Relaxed structures from a DFT study of these cases:
- 1,3-diisopropylimidazol-2-ylidene adsorbed on amorphous SiO2 with 4.1 OH per nm²
- the reaction O-H* + IiPr → O* and (IiPr·H)* (IiPr = 1,3-diisopropylimidazol-2-ylidene) on amorphous SiO2 with 4.1 OH per nm²

They can include metastable forms and reference structures, such as a clean host or a free molecule. Learned potentials proposed many of the starting structures, and made any amorphous part.

A slab (C9H28N2O60Si29), relaxed in r2SCAN+rVV10 with the first 34 atoms held:
128
Lattice="12.0481 0 0 -0.1842 12.0409 0 0 0 32.5" pbc="T T F"
H 6.495 8.504 6
H 1.397 2.37 6.221
H 5.891 4.253 6.189
H 11.44 11.547 6.236
O 0.269 11.59 6.618
O 0.771 2.226 6.933
O 8.161 3.645 7.092
H 10.634 4.226 7.212
Si 6.606 3.958 7.436
Si 6.571 8.685 7.449
Si 0.771 0.764 7.654
O 7.192 10.182 7.744
H 2.94 4.14 7.884
Si 9.444 3.98 8.027
O 5.941 2.668 8.148
O 7.549 7.546 8.092
O 5.076 8.57 8.086
O 2.237 0.405 8.21
O 6.488 5.182 8.481
O 9.145 0.083 8.704
O 11.695 0.874 8.784
O 9.067 5.368 8.81
O 3.884 10.753 8.875
O 9.703 2.679 8.951
Si 7.654 6.183 8.968
Si 7.948 10.878 9
Si 3.326 0.06 9.346
Si 10.2 1.178 9.301
Si 4.285 9.267 9.312
O 8.806 9.659 9.647
O 2.968 8.441 9.835
O 6.863 11.426 10.101
O 5.329 9.28 10.562
O 2.308 11.819 10.685
Si 3.028 4.3 9.329
O 3.039 5.894 9.46
O 4.47 1.164 9.66
Si 5.369 2.51 9.67
O 4.393 3.745 9.994
O 1.819 3.6 10.154
O 7.305 6.413 10.532
Si 2.852 7.021 10.572
O 6.524 2.602 10.82
O 10.355 1.097 10.899
Si 9.186 9.455 11.216
O 1.402 6.783 11.253
O 11.721 3.293 11.511
O 10.671 9.98 11.498
O 4.125 7.037 11.592
Si 1.284 3.325 11.658
O 8.989 7.941 11.701
Si 7.113 11.491 11.706
O 9.038 3.188 11.752
Si 10.45 2.38 11.89
Si 4.966 8.404 11.915
O 7.999 0.852 12.029
Si 7.622 2.421 12.003
Si 7.651 7.06 11.968
Si 1.99 0.283 12.133
O 8.16 10.34 12.107
O 1.926 1.923 12.221
O 0.31 11.793 12.346
O 6.405 7.983 12.498
O 1.658 4.583 12.645
Si 1.129 6.142 12.724
O 5.871 11.37 12.74
Si 11.428 10.563 12.797
O 3.994 9.279 12.861
O 7.924 6.009 13.154
O 11.677 6.215 13.295
O 0.267 9.334 13.341
O 2.731 11.624 13.273
O 10.73 1.847 13.379
O 7.161 2.73 13.523
O 1.962 7.165 13.699
H 4.667 4.342 13.829
O 10.364 11.214 13.863
H 3.47 3.048 14.003
Si 3.358 10.283 13.96
Si 10.348 0.692 14.439
Si 1.157 8.439 14.367
Si 5.953 11.296 14.391
C 4.153 3.7 14.546
H 7.969 10.318 14.452
Si 8.298 6.398 14.713
O 9.685 7.252 14.67
O 8.813 0.954 14.854
Si 7.447 1.857 14.89
Si 11.159 6.565 14.853
O 2.292 9.474 14.885
O 7.1 10.242 14.863
O 4.548 10.738 14.942
O 6.283 0.735 15.005
H 4.907 3.093 15.045
H 2.679 5.187 15.046
H 7 8.183 15.168
O 7.104 7.248 15.396
O 0.135 7.757 15.41
C 3.418 4.564 15.551
O 8.564 5.048 15.574
O 11.364 0.851 15.703
H 11.875 1.664 15.688
H 4.894 6.116 15.695
H 9.577 4.989 15.76
O 11.099 5.287 15.768
H 7.758 3.718 16.021
O 7.36 2.819 16.164
H 0.597 4.566 16.226
C 4.354 5.444 16.362
N 2.618 3.711 16.463
C 1.313 3.861 16.688
H 5.099 4.841 16.886
H 3.805 6.046 17.087
H 4.128 2.381 17.221
C 3.097 2.689 17.249
H 10.944 2.975 17.315
N 0.94 2.957 17.603
C 2.042 2.215 17.969
C 11.614 2.918 18.175
H 11.59 0.753 18.29
H 11.513 5.057 18.444
H 1.988 1.411 18.678
C 11.382 1.619 18.919
C 11.401 4.151 19.039
H 10.333 1.575 19.21
H 10.387 4.136 19.44
H 11.982 1.569 19.83
H 0.057 4.165 19.874

A slab (C9H28N2O60Si29), relaxed in r2SCAN+rVV10 with the first 34 atoms held:
128
Lattice="12.0481 0 0 -0.1842 12.0409 0 0 0 32.5" pbc="T T F"
H 6.495 8.504 6
H 1.397 2.37 6.221
H 5.891 4.253 6.189
H 11.44 11.547 6.236
O 0.269 11.59 6.618
O 0.771 2.226 6.933
O 8.161 3.645 7.092
H 10.634 4.226 7.212
Si 6.606 3.958 7.436
Si 6.571 8.685 7.449
Si 0.771 0.764 7.654
O 7.192 10.182 7.744
H 2.94 4.14 7.884
Si 9.444 3.98 8.027
O 5.941 2.668 8.148
O 7.549 7.546 8.092
O 5.076 8.57 8.086
O 2.237 0.405 8.21
O 6.488 5.182 8.481
O 9.145 0.083 8.704
O 11.695 0.874 8.784
O 9.067 5.368 8.81
O 3.884 10.753 8.875
O 9.703 2.679 8.951
Si 7.654 6.183 8.968
Si 7.948 10.878 9
Si 3.326 0.06 9.346
Si 10.2 1.178 9.301
Si 4.285 9.267 9.312
O 8.806 9.659 9.647
O 2.968 8.441 9.835
O 6.863 11.426 10.101
O 5.329 9.28 10.562
O 2.308 11.819 10.685
Si 3.021 4.293 9.33
O 3.032 5.89 9.45
O 4.47 1.162 9.66
Si 5.368 2.51 9.665
O 4.386 3.74 9.995
O 1.81 3.6 10.159
O 7.321 6.421 10.534
Si 2.852 7.016 10.56
O 6.545 2.61 10.78
O 10.363 1.1 10.901
O 1.397 6.776 11.241
Si 9.179 9.468 11.222
O 10.655 10.017 11.521
O 11.731 3.275 11.555
O 4.128 7.03 11.575
Si 1.296 3.315 11.67
O 9.002 7.953 11.716
Si 7.107 11.5 11.706
O 9.044 3.181 11.784
Si 10.452 2.363 11.921
Si 4.975 8.391 11.906
O 8.001 0.858 12.006
Si 7.612 2.425 11.991
Si 7.669 7.057 11.976
Si 2.003 0.287 12.135
O 8.145 10.341 12.111
O 1.958 1.922 12.224
O 0.322 11.804 12.362
O 6.41 7.971 12.498
O 1.68 4.584 12.644
Si 1.143 6.131 12.711
O 5.863 11.387 12.74
Si 11.413 10.601 12.819
O 4.002 9.259 12.857
O 7.946 6.003 13.153
O 11.689 6.18 13.306
O 2.744 11.615 13.271
O 10.726 1.827 13.412
O 0.234 9.351 13.364
O 7.06 2.736 13.468
O 1.952 7.181 13.672
H 3.76 5.303 13.894
Si 3.374 10.272 13.947
O 10.382 11.252 13.91
H 5.29 4.409 13.994
H 5.286 6.175 14.07
Si 1.157 8.452 14.347
C 4.743 5.279 14.361
Si 5.945 11.34 14.391
Si 10.251 0.718 14.485
H 7.992 10.44 14.533
Si 8.285 6.303 14.743
O 9.69 7.155 14.734
O 8.693 0.974 14.782
Si 11.186 6.577 14.834
Si 7.35 1.94 14.895
O 2.299 9.47 14.872
O 7.104 10.31 14.887
O 4.556 10.719 14.94
O 6.186 0.785 14.999
H 7.092 8.177 15.165
O 7.136 7.242 15.407
O 0.154 7.743 15.403
O 8.541 4.974 15.573
H 7.942 4.091 15.812
H 1.8 4.731 15.811
O 11.273 5.288 15.806
O 11.111 0.878 15.861
H 10.377 4.908 15.928
C 4.621 5.246 15.874
H 3.034 6.713 16.023
O 7.32 2.941 16.096
C 2.446 3.932 16.126
H 1.741 11.915 16.053
H 4.67 7.343 16.225
N 3.808 4.067 16.256
H 5.602 5.066 16.32
H 10.654 1.37 16.547
H 1.191 2.145 16.488
C 2.138 2.655 16.48
C 4.012 6.507 16.458
H 4.322 0.24 16.732
C 4.322 2.91 16.668
N 3.322 2.034 16.815
H 5.388 2.73 16.789
C 2.068 11.878 17.092
C 3.505 0.656 17.323
H 2.279 10.838 17.337
H 3.909 6.436 17.542
H 1.428 0.176 17.723
C 3.903 0.704 18.791
H 4.822 1.272 18.936
H 3.887 11.73 19.154
H 3.111 1.158 19.39

A slab (C9H28N2O60Si29), relaxed in r2SCAN+rVV10 with the first 34 atoms held:
128
Lattice="12.0481 0 0 -0.1842 12.0409 0 0 0 32.5" pbc="T T F"
H 6.495 8.504 6
H 1.397 2.37 6.221
H 5.891 4.253 6.189
H 11.44 11.547 6.236
O 0.269 11.59 6.618
O 0.771 2.226 6.933
O 8.161 3.645 7.092
H 10.634 4.226 7.212
Si 6.606 3.958 7.436
Si 6.571 8.685 7.449
Si 0.771 0.764 7.654
O 7.192 10.182 7.744
H 2.94 4.14 7.884
Si 9.444 3.98 8.027
O 5.941 2.668 8.148
O 7.549 7.546 8.092
O 5.076 8.57 8.086
O 2.237 0.405 8.21
O 6.488 5.182 8.481
O 9.145 0.083 8.704
O 11.695 0.874 8.784
O 9.067 5.368 8.81
O 3.884 10.753 8.875
O 9.703 2.679 8.951
Si 7.654 6.183 8.968
Si 7.948 10.878 9
Si 3.326 0.06 9.346
Si 10.2 1.178 9.301
Si 4.285 9.267 9.312
O 8.806 9.659 9.647
O 2.968 8.441 9.835
O 6.863 11.426 10.101
O 5.329 9.28 10.562
O 2.308 11.819 10.685
Si 2.989 4.287 9.331
O 2.909 5.875 9.499
O 4.458 1.175 9.654
Si 5.342 2.526 9.655
O 4.378 3.771 9.975
O 1.812 3.509 10.131
O 7.286 6.44 10.514
Si 2.848 7.03 10.597
O 6.497 2.617 10.796
O 10.331 1.102 10.906
Si 9.193 9.471 11.237
O 1.438 6.873 11.373
O 11.701 3.298 11.481
O 4.171 6.998 11.548
Si 1.268 3.281 11.642
O 8.993 3.208 11.71
O 8.992 7.946 11.697
O 10.657 9.975 11.661
Si 7.089 11.494 11.706
Si 10.413 2.415 11.864
Si 7.655 7.066 11.948
Si 4.986 8.376 11.892
Si 7.579 2.452 11.979
O 7.925 0.876 12.081
O 8.151 10.36 12.106
Si 1.983 0.227 12.155
O 1.825 1.86 12.227
O 6.418 7.978 12.513
O 0.383 11.601 12.525
O 1.71 4.545 12.6
Si 1.089 6.08 12.743
O 5.83 11.325 12.707
O 4 9.228 12.812
Si 11.339 10.526 13.034
O 11.557 5.85 13.06
O 7.907 5.945 13.065
O 2.857 11.66 13.217
O 10.639 1.942 13.379
O 7.085 2.821 13.488
O 1.669 7.023 13.939
O 11.866 9.273 13.879
Si 3.299 10.228 13.871
O 10.273 11.368 13.976
Si 5.864 11.284 14.352
Si 10.265 0.853 14.5
H 7.972 10.542 14.537
O 2.135 9.444 14.59
Si 11.162 5.817 14.663
Si 8.189 6.235 14.652
Si 0.855 8.283 14.746
Si 7.302 1.895 14.807
O 6.156 0.763 14.902
O 8.712 1.102 14.916
O 8.348 7.824 14.933
H 7.605 8.439 14.865
O 7.093 10.358 14.894
O 4.501 10.635 14.905
H 0.725 4.294 14.985
O 9.608 5.523 14.966
O 11.601 7.239 15.251
O 11.916 4.52 15.355
O 7.013 5.651 15.591
H 3.448 7.738 15.597
H 6.982 4.689 15.726
O 11.232 1.112 15.778
H 11.452 2.041 15.914
O 7.144 2.947 16.045
H 4.312 5.524 16.267
H 10.851 9.238 16.289
H 2.541 5.578 16.393
C 1.201 8.417 16.648
C 3.532 7.482 16.651
H 5.656 7.652 16.66
C 3.473 5.969 16.803
H 7.417 2.655 16.916
H 4.827 9.16 17.091
C 4.814 8.077 17.207
N 2.342 8.092 17.29
C 10.977 9.22 17.371
H 10.229 7.202 17.525
H 11.447 11.334 17.51
N 0.328 8.798 17.601
H 9.002 8.456 17.693
H 9.74 10.937 17.681
H 3.542 5.68 17.854
C 10.026 8.184 17.95
C 10.751 10.613 17.935
H 4.953 7.82 18.26
C 2.18 8.254 18.648
C 0.918 8.709 18.843
H 10.112 8.135 19.038
H 10.841 10.623 19.024
H 2.963 8.039 19.351
H 0.404 8.984 19.745

A slab (C9H28N2O60Si29), relaxed in r2SCAN+rVV10 with the first 34 atoms held:
128
Lattice="12.0481 0 0 -0.1842 12.0409 0 0 0 32.5" pbc="T T F"
H 6.495 8.504 6
H 1.397 2.37 6.221
H 5.891 4.253 6.189
H 11.44 11.547 6.236
O 0.269 11.59 6.618
O 0.771 2.226 6.933
O 8.161 3.645 7.092
H 10.634 4.226 7.212
Si 6.606 3.958 7.436
Si 6.571 8.685 7.449
Si 0.771 0.764 7.654
O 7.192 10.182 7.744
H 2.94 4.14 7.884
Si 9.444 3.98 8.027
O 5.941 2.668 8.148
O 7.549 7.546 8.092
O 5.076 8.57 8.086
O 2.237 0.405 8.21
O 6.488 5.182 8.481
O 9.145 0.083 8.704
O 11.695 0.874 8.784
O 9.067 5.368 8.81
O 3.884 10.753 8.875
O 9.703 2.679 8.951
Si 7.654 6.183 8.968
Si 7.948 10.878 9
Si 3.326 0.06 9.346
Si 10.2 1.178 9.301
Si 4.285 9.267 9.312
O 8.806 9.659 9.647
O 2.968 8.441 9.835
O 6.863 11.426 10.101
O 5.329 9.28 10.562
O 2.308 11.819 10.685
Si 3.026 4.295 9.329
O 3.044 5.892 9.449
O 4.47 1.161 9.659
Si 5.37 2.508 9.666
O 4.387 3.738 9.997
O 1.81 3.611 10.161
O 7.314 6.424 10.531
Si 2.856 7.016 10.56
O 6.544 2.603 10.785
O 10.361 1.098 10.901
O 1.401 6.773 11.236
Si 9.177 9.464 11.223
O 11.729 3.277 11.548
O 10.653 10.011 11.523
O 4.127 7.033 11.582
Si 1.292 3.319 11.669
O 8.995 7.949 11.718
Si 7.106 11.498 11.704
O 9.043 3.18 11.773
Si 10.45 2.364 11.917
Si 4.973 8.397 11.91
O 7.997 0.854 12.019
Si 7.614 2.424 11.995
Si 7.662 7.052 11.976
Si 1.996 0.288 12.134
O 8.144 10.339 12.111
O 1.956 1.926 12.221
O 0.314 11.808 12.354
O 6.405 7.969 12.503
O 1.672 4.585 12.652
Si 1.141 6.138 12.708
O 5.854 11.373 12.725
Si 11.408 10.604 12.819
O 3.994 9.26 12.862
O 7.937 5.985 13.14
O 11.682 6.192 13.289
O 2.734 11.614 13.269
O 10.725 1.835 13.411
O 0.23 9.359 13.371
O 7.077 2.744 13.474
H 4.322 4.164 13.492
O 1.947 7.19 13.672
H 4.813 5.827 13.844
Si 3.363 10.275 13.949
O 10.371 11.259 13.904
C 4.66 4.84 14.278
Si 1.147 8.454 14.355
Si 5.941 11.331 14.375
Si 10.259 0.724 14.488
H 7.976 10.397 14.503
H 5.619 4.484 14.658
Si 8.266 6.268 14.736
O 9.669 7.13 14.736
O 8.713 1.005 14.817
Si 11.172 6.567 14.822
Si 7.351 1.945 14.902
O 2.289 9.476 14.883
O 7.093 10.298 14.875
O 4.548 10.729 14.937
O 6.199 0.777 14.971
H 2.692 5.3 15.013
H 7.011 8.097 15.148
C 3.644 4.942 15.399
O 7.093 7.17 15.403
O 0.134 7.737 15.397
H 1.221 3.494 15.525
O 8.55 4.931 15.55
O 11.158 0.857 15.842
H 7.924 4.084 15.819
O 11.269 5.257 15.766
C 2.092 3.001 15.927
N 3.331 3.594 15.928
H 10.368 4.885 15.89
O 7.263 2.94 16.106
H 4.251 6.858 16.13
H 10.794 1.451 16.503
C 2.234 1.786 16.525
C 4.21 2.772 16.503
C 4.105 5.852 16.526
H 5.283 2.943 16.586
H 1.504 1.018 16.699
H 4.979 0.175 16.941
N 3.559 1.666 16.883
H 5.065 5.522 16.926
H 2.571 11.099 16.971
H 3.367 5.892 17.328
C 4.205 0.546 17.611
C 3.022 11.482 17.886
H 3.549 10.654 18.359
H 2.234 11.814 18.566
H 5.61 1.828 18.66
C 4.848 1.081 18.883
H 5.331 0.259 19.412
H 4.096 1.521 19.541

A slab (C9H28N2O60Si29), relaxed in r2SCAN+rVV10 with the first 34 atoms held:
128
Lattice="12.0481 0 0 -0.1842 12.0409 0 0 0 32.5" pbc="T T F"
H 6.495 8.504 6
H 1.397 2.37 6.221
H 5.891 4.253 6.189
H 11.44 11.547 6.236
O 0.269 11.59 6.618
O 0.771 2.226 6.933
O 8.161 3.645 7.092
H 10.634 4.226 7.212
Si 6.606 3.958 7.436
Si 6.571 8.685 7.449
Si 0.771 0.764 7.654
O 7.192 10.182 7.744
H 2.94 4.14 7.884
Si 9.444 3.98 8.027
O 5.941 2.668 8.148
O 7.549 7.546 8.092
O 5.076 8.57 8.086
O 2.237 0.405 8.21
O 6.488 5.182 8.481
O 9.145 0.083 8.704
O 11.695 0.874 8.784
O 9.067 5.368 8.81
O 3.884 10.753 8.875
O 9.703 2.679 8.951
Si 7.654 6.183 8.968
Si 7.948 10.878 9
Si 3.326 0.06 9.346
Si 10.2 1.178 9.301
Si 4.285 9.267 9.312
O 8.806 9.659 9.647
O 2.968 8.441 9.835
O 6.863 11.426 10.101
O 5.329 9.28 10.562
O 2.308 11.819 10.685
Si 2.997 4.292 9.327
O 2.947 5.882 9.479
O 4.459 1.172 9.654
Si 5.342 2.523 9.654
O 4.378 3.765 9.979
O 1.81 3.533 10.132
O 7.284 6.436 10.514
Si 2.852 7.026 10.586
O 6.498 2.615 10.793
O 10.332 1.102 10.906
Si 9.194 9.468 11.239
O 1.425 6.842 11.325
O 11.69 3.309 11.469
Si 1.256 3.287 11.634
O 4.158 7.004 11.559
O 8.989 3.21 11.712
O 8.986 7.944 11.692
O 10.66 9.96 11.676
Si 7.091 11.495 11.706
Si 10.409 2.418 11.858
Si 4.981 8.38 11.896
Si 7.576 2.453 11.978
Si 7.651 7.063 11.95
O 7.928 0.878 12.077
O 8.157 10.365 12.106
Si 1.984 0.226 12.156
O 1.802 1.86 12.217
O 6.412 7.975 12.51
O 0.4 11.573 12.539
O 1.679 4.544 12.613
Si 1.08 6.096 12.719
O 5.836 11.331 12.712
O 3.998 9.242 12.811
O 7.909 5.942 13.066
O 11.55 5.897 13.057
Si 11.347 10.505 13.05
O 2.875 11.687 13.217
O 10.652 1.947 13.373
O 7.075 2.824 13.483
O 1.69 7.063 13.875
O 11.86 9.254 13.91
Si 3.307 10.247 13.871
O 10.292 11.373 13.984
Si 5.869 11.288 14.359
Si 10.26 0.857 14.488
H 7.967 10.496 14.509
O 2.119 9.494 14.583
H 0.525 4.099 14.681
Si 11.176 5.838 14.665
Si 8.196 6.257 14.652
Si 7.296 1.901 14.805
Si 0.891 8.275 14.753
O 6.154 0.769 14.909
O 8.71 1.112 14.897
O 8.35 7.849 14.892
H 7.586 8.438 14.935
O 7.094 10.364 14.899
O 4.501 10.65 14.911
O 9.623 5.559 14.965
O 11.949 4.509 15.288
O 11.675 7.217 15.309
H 4.026 7.047 15.499
O 7.038 5.667 15.603
H 7.004 4.706 15.734
H 4.274 5.318 15.717
O 11.216 1.142 15.776
H 11.38 2.083 15.918
H 1.866 5.89 15.904
O 7.144 2.954 16.043
H 0.427 10.611 16.107
C 3.959 6.232 16.22
C 1.428 8.321 16.627
C 2.538 6.079 16.736
H 7.376 2.65 16.921
H 4.662 6.426 17.033
H 2.399 11.736 17.102
H 2.608 4.006 17.23
C 0.56 10.601 17.189
H 1.104 0.66 17.256
N 2.068 7.354 17.315
N 1.274 9.346 17.485
H 10.656 9.733 17.518
H 10.713 11.502 17.616
C 1.42 11.791 17.581
C 2.384 4.946 17.735
C 11.244 10.584 17.863
H 1.364 4.892 18.116
H 3.08 5.038 18.572
C 2.327 7.78 18.6
C 1.813 9.027 18.712
H 1.559 11.847 18.663
H 11.348 10.523 18.949
H 2.849 7.171 19.315
H 1.783 9.701 19.548

A slab (C9H28N2O60Si29), relaxed in r2SCAN+rVV10 with the first 34 atoms held:
128
Lattice="12.0481 0 0 -0.1842 12.0409 0 0 0 32.5" pbc="T T F"
H 6.495 8.504 6
H 1.397 2.37 6.221
H 5.891 4.253 6.189
H 11.44 11.547 6.236
O 0.269 11.59 6.618
O 0.771 2.226 6.933
O 8.161 3.645 7.092
H 10.634 4.226 7.212
Si 6.606 3.958 7.436
Si 6.571 8.685 7.449
Si 0.771 0.764 7.654
O 7.192 10.182 7.744
H 2.94 4.14 7.884
Si 9.444 3.98 8.027
O 5.941 2.668 8.148
O 7.549 7.546 8.092
O 5.076 8.57 8.086
O 2.237 0.405 8.21
O 6.488 5.182 8.481
O 9.145 0.083 8.704
O 11.695 0.874 8.784
O 9.067 5.368 8.81
O 3.884 10.753 8.875
O 9.703 2.679 8.951
Si 7.654 6.183 8.968
Si 7.948 10.878 9
Si 3.326 0.06 9.346
Si 10.2 1.178 9.301
Si 4.285 9.267 9.312
O 8.806 9.659 9.647
O 2.968 8.441 9.835
O 6.863 11.426 10.101
O 5.329 9.28 10.562
O 2.308 11.819 10.685
Si 3.018 4.295 9.329
O 3.02 5.89 9.468
O 4.47 1.164 9.661
Si 5.366 2.513 9.668
O 4.384 3.744 9.994
O 1.807 3.588 10.143
O 7.305 6.419 10.531
Si 2.845 7.023 10.574
O 6.525 2.616 10.811
O 10.346 1.089 10.899
Si 9.184 9.462 11.218
O 1.396 6.803 11.262
O 11.721 3.268 11.524
O 10.666 9.996 11.499
O 4.124 7.037 11.588
Si 1.283 3.316 11.653
O 8.989 7.947 11.705
Si 7.106 11.489 11.707
O 9.041 3.18 11.767
Si 10.447 2.359 11.908
Si 4.966 8.403 11.914
O 7.981 0.855 12.023
Si 7.616 2.425 12
Si 7.654 7.059 11.968
Si 1.997 0.292 12.132
O 8.159 10.344 12.11
O 1.954 1.931 12.222
O 0.312 11.814 12.332
O 6.402 7.974 12.506
O 1.654 4.589 12.621
Si 1.124 6.142 12.725
O 5.867 11.354 12.743
Si 11.44 10.58 12.788
O 3.99 9.27 12.864
O 7.931 5.994 13.14
O 11.673 6.217 13.3
O 0.302 9.347 13.29
O 2.732 11.622 13.271
O 10.726 1.822 13.395
O 7.128 2.735 13.51
H 4.504 3.727 13.453
H 4.2 5.451 13.702
O 1.959 7.155 13.712
O 10.406 11.212 13.889
Si 3.357 10.282 13.958
C 4.456 4.517 14.203
Si 1.158 8.451 14.337
Si 5.947 11.291 14.395
Si 10.326 0.682 14.468
H 7.966 10.318 14.501
H 5.453 4.603 14.639
Si 8.325 6.333 14.702
O 9.677 7.239 14.672
O 8.77 0.939 14.806
H 2.463 3.968 14.764
Si 7.416 1.856 14.874
Si 11.164 6.574 14.858
O 2.29 9.474 14.886
O 7.084 10.234 14.881
O 4.543 10.728 14.947
O 6.252 0.737 14.991
C 3.425 4.139 15.249
H 6.946 8.041 15.174
H 3.926 2.058 15.385
O 7.098 7.12 15.427
O 0.112 7.811 15.384
O 8.652 4.98 15.528
O 11.263 0.808 15.783
H 9.671 4.971 15.756
O 11.155 5.333 15.82
H 7.817 3.687 16.017
O 7.36 2.815 16.15
C 3.82 2.912 16.055
H 11.225 1.648 16.247
N 3.183 5.282 16.161
H 5.144 6.181 16.297
H 1.034 5.111 16.467
H 4.78 3.061 16.553
C 4.116 6.182 16.621
C 1.996 5.57 16.699
H 3.06 2.67 16.8
H 1.302 9.17 17.436
N 2.144 6.632 17.495
C 3.461 7.029 17.461
H 0.143 6.953 17.755
H 3.821 7.882 18.006
C 1.05 7.201 18.309
C 1.191 8.708 18.415
H 0.294 9.113 18.883
H 2.043 8.988 19.04
H 0.895 5.441 19.565
C 1.028 6.518 19.669
H 1.957 6.706 20.213
H 0.201 6.91 20.261

A slab (C9H28N2O60Si29), relaxed in r2SCAN+rVV10 with the first 34 atoms held:
128
Lattice="12.0481 0 0 -0.1842 12.0409 0 0 0 32.5" pbc="T T F"
H 6.495 8.504 6
H 1.397 2.37 6.221
H 5.891 4.253 6.189
H 11.44 11.547 6.236
O 0.269 11.59 6.618
O 0.771 2.226 6.933
O 8.161 3.645 7.092
H 10.634 4.226 7.212
Si 6.606 3.958 7.436
Si 6.571 8.685 7.449
Si 0.771 0.764 7.654
O 7.192 10.182 7.744
H 2.94 4.14 7.884
Si 9.444 3.98 8.027
O 5.941 2.668 8.148
O 7.549 7.546 8.092
O 5.076 8.57 8.086
O 2.237 0.405 8.21
O 6.488 5.182 8.481
O 9.145 0.083 8.704
O 11.695 0.874 8.784
O 9.067 5.368 8.81
O 3.884 10.753 8.875
O 9.703 2.679 8.951
Si 7.654 6.183 8.968
Si 7.948 10.878 9
Si 3.326 0.06 9.346
Si 10.2 1.178 9.301
Si 4.285 9.267 9.312
O 8.806 9.659 9.647
O 2.968 8.441 9.835
O 6.863 11.426 10.101
O 5.329 9.28 10.562
O 2.308 11.819 10.685
Si 3.022 4.297 9.329
O 3.034 5.893 9.453
O 4.469 1.163 9.659
Si 5.368 2.51 9.666
O 4.384 3.741 9.994
O 1.806 3.61 10.158
O 7.316 6.423 10.532
Si 2.852 7.019 10.565
O 6.537 2.609 10.791
O 10.359 1.096 10.9
O 1.397 6.784 11.245
Si 9.18 9.464 11.221
O 11.721 3.277 11.54
O 10.658 10.007 11.514
O 4.126 7.032 11.582
Si 1.284 3.321 11.663
O 8.998 7.95 11.717
Si 7.108 11.497 11.705
O 9.041 3.181 11.772
Si 10.446 2.363 11.914
Si 4.973 8.394 11.909
O 7.998 0.856 12.011
Si 7.613 2.423 11.995
Si 7.665 7.054 11.976
Si 1.997 0.292 12.132
O 8.15 10.341 12.11
O 1.949 1.93 12.22
O 0.315 11.81 12.35
O 6.407 7.969 12.503
O 1.65 4.589 12.648
Si 1.129 6.147 12.715
O 5.863 11.376 12.735
Si 11.42 10.596 12.808
O 3.995 9.263 12.858
O 7.942 5.991 13.144
O 11.673 6.206 13.3
O 0.255 9.354 13.346
O 2.735 11.621 13.269
O 10.724 1.829 13.405
O 7.087 2.736 13.481
O 1.946 7.182 13.687
H 5.278 4.264 13.786
H 3.729 5.132 13.798
Si 3.366 10.278 13.944
O 10.387 11.24 13.902
H 5.23 6.008 14.078
C 4.713 5.067 14.258
Si 1.155 8.459 14.355
Si 5.945 11.334 14.386
Si 10.272 0.707 14.476
H 7.982 10.409 14.543
Si 8.273 6.272 14.74
O 9.664 7.152 14.741
O 8.72 0.965 14.797
Si 11.169 6.591 14.834
Si 7.376 1.93 14.904
O 2.294 9.484 14.883
O 7.09 10.294 14.89
O 4.549 10.732 14.935
O 6.209 0.779 14.987
H 2.021 3.911 15.011
H 7.02 8.099 15.167
O 7.093 7.168 15.41
O 0.128 7.769 15.398
C 2.623 3.254 15.614
O 8.559 4.939 15.552
O 11.181 0.844 15.824
H 7.962 4.057 15.819
C 4.605 4.855 15.755
O 11.271 5.295 15.793
H 10.376 4.91 15.911
H 1.473 1.401 15.998
N 3.892 3.583 16.029
C 2.353 2.015 16.1
O 7.346 2.918 16.115
H 2.885 6.136 16.074
H 5.601 4.707 16.178
H 4.461 6.913 16.293
H 10.884 1.521 16.438
C 3.895 5.997 16.465
C 4.385 2.576 16.748
N 3.463 1.61 16.812
H 3.267 11.59 16.759
H 5.401 2.55 17.116
H 5.74 0.268 17.419
C 3.574 0.317 17.524
H 3.835 5.821 17.54
H 1.468 0.28 18.075
C 4.943 0.167 18.155
C 2.449 0.208 18.544
H 4.829 11.214 18.594
H 5.097 0.9 18.95
H 2.327 11.281 19.039
H 2.539 0.991 19.299
